Relaxed surfaces of Zr3N5Mg2 (I4/mmm)

Miller indices refer to the conventional cell with roughly a = 3.2 Å, c = 22.4 Å. A slab's termination, or an adsorbate's site, needn't be the most stable one. Unless it was free, the lattice is the bulk crystal's, which may come from another functional.

A (001) slab with H added as an adsorbate (HMg8N20Zr12), relaxed in r2SCAN with the first 24 atoms held:
41
Lattice="6.4024 0 0 0 6.4024 0 0 0 23.9571" pbc="T T F"
N 0 0 6.271
N 3.201 0 6.271
N 0 3.201 6.271
N 3.201 3.201 6.271
Zr 1.601 1.601 6.445
Zr 4.802 1.601 6.445
Zr 1.601 4.802 6.445
Zr 4.802 4.802 6.445
Mg 0 0 8.54
Mg 3.201 0 8.54
N 1.601 1.601 8.479
N 4.802 1.601 8.479
Mg 0 3.201 8.54
Mg 3.201 3.201 8.54
N 1.601 4.802 8.479
N 4.802 4.802 8.479
N 0 0 10.729
N 3.201 0 10.729
Zr 1.601 1.601 10.729
Zr 4.802 1.601 10.729
N 0 3.201 10.729
N 3.201 3.201 10.729
Zr 1.601 4.802 10.729
Zr 4.802 4.802 10.729
N 1.601 1.601 12.947
N 4.802 1.601 12.922
Mg 0.047 3.248 12.917
Mg 3.154 3.248 12.917
N 1.601 4.802 12.863
N 4.802 4.802 12.947
Mg 0.047 6.355 12.917
Mg 3.154 6.355 12.917
Zr 1.601 1.601 14.994
Zr 4.802 1.601 14.951
Zr 4.802 4.802 14.994
N 3.205 0.004 15.125
N 6.398 0.004 15.125
N 3.205 3.197 15.125
N 6.398 3.197 15.125
Zr 1.601 4.802 15.276
H 1.601 4.802 17.208

A (001) slab with H added as an adsorbate (HMg8N20Zr12), relaxed in r2SCAN with the first 24 atoms held:
41
Lattice="6.4024 0 0 0 6.4024 0 0 0 23.9571" pbc="T T F"
N 0 0 6.271
N 3.201 0 6.271
N 0 3.201 6.271
N 3.201 3.201 6.271
Zr 1.601 1.601 6.445
Zr 4.802 1.601 6.445
Zr 1.601 4.802 6.445
Zr 4.802 4.802 6.445
Mg 0 0 8.54
Mg 3.201 0 8.54
N 1.601 1.601 8.479
N 4.802 1.601 8.479
Mg 0 3.201 8.54
Mg 3.201 3.201 8.54
N 1.601 4.802 8.479
N 4.802 4.802 8.479
N 0 0 10.729
N 3.201 0 10.729
Zr 1.601 1.601 10.729
Zr 4.802 1.601 10.729
N 0 3.201 10.729
N 3.201 3.201 10.729
Zr 1.601 4.802 10.729
Zr 4.802 4.802 10.729
Mg 0.035 0 12.891
Mg 3.167 0 12.891
N 4.802 1.637 12.894
Mg 0.043 3.201 12.92
Mg 3.158 3.201 12.92
N 4.802 4.765 12.894
N 1.601 1.585 12.961
N 1.601 4.818 12.961
Zr 4.802 1.578 14.935
Zr 4.802 4.824 14.935
N 3.306 0 14.995
N 6.298 0 14.995
Zr 1.601 1.562 15.116
Zr 1.601 4.84 15.116
N 0.021 3.201 15.173
N 3.18 3.201 15.173
H 1.601 0 16.635

A (001) slab with H added as an adsorbate (HMg8N20Zr12), relaxed in r2SCAN with the first 24 atoms held:
41
Lattice="6.4024 0 0 0 6.4024 0 0 0 23.9571" pbc="T T F"
N 0 0 6.271
N 3.201 0 6.271
N 0 3.201 6.271
N 3.201 3.201 6.271
Zr 1.601 1.601 6.445
Zr 4.802 1.601 6.445
Zr 1.601 4.802 6.445
Zr 4.802 4.802 6.445
Mg 0 0 8.54
Mg 3.201 0 8.54
N 1.601 1.601 8.479
N 4.802 1.601 8.479
Mg 0 3.201 8.54
Mg 3.201 3.201 8.54
N 1.601 4.802 8.479
N 4.802 4.802 8.479
N 0 0 10.729
N 3.201 0 10.729
Zr 1.601 1.601 10.729
Zr 4.802 1.601 10.729
N 0 3.201 10.729
N 3.201 3.201 10.729
Zr 1.601 4.802 10.729
Zr 4.802 4.802 10.729
Mg 0 0 12.87
Mg 3.201 0 12.932
Mg 0 3.201 12.932
Mg 3.201 3.201 12.899
N 1.583 1.584 13.019
N 4.819 1.584 13.019
N 1.584 4.819 13.018
N 4.818 4.819 13.018
Zr 1.642 1.642 15.032
Zr 4.76 1.642 15.032
Zr 1.642 4.76 15.031
Zr 4.76 4.76 15.031
N 3.201 0 15.238
N 0 3.201 15.239
N 3.201 3.2 15.186
N 0 0 15.45
H 0 0 16.482
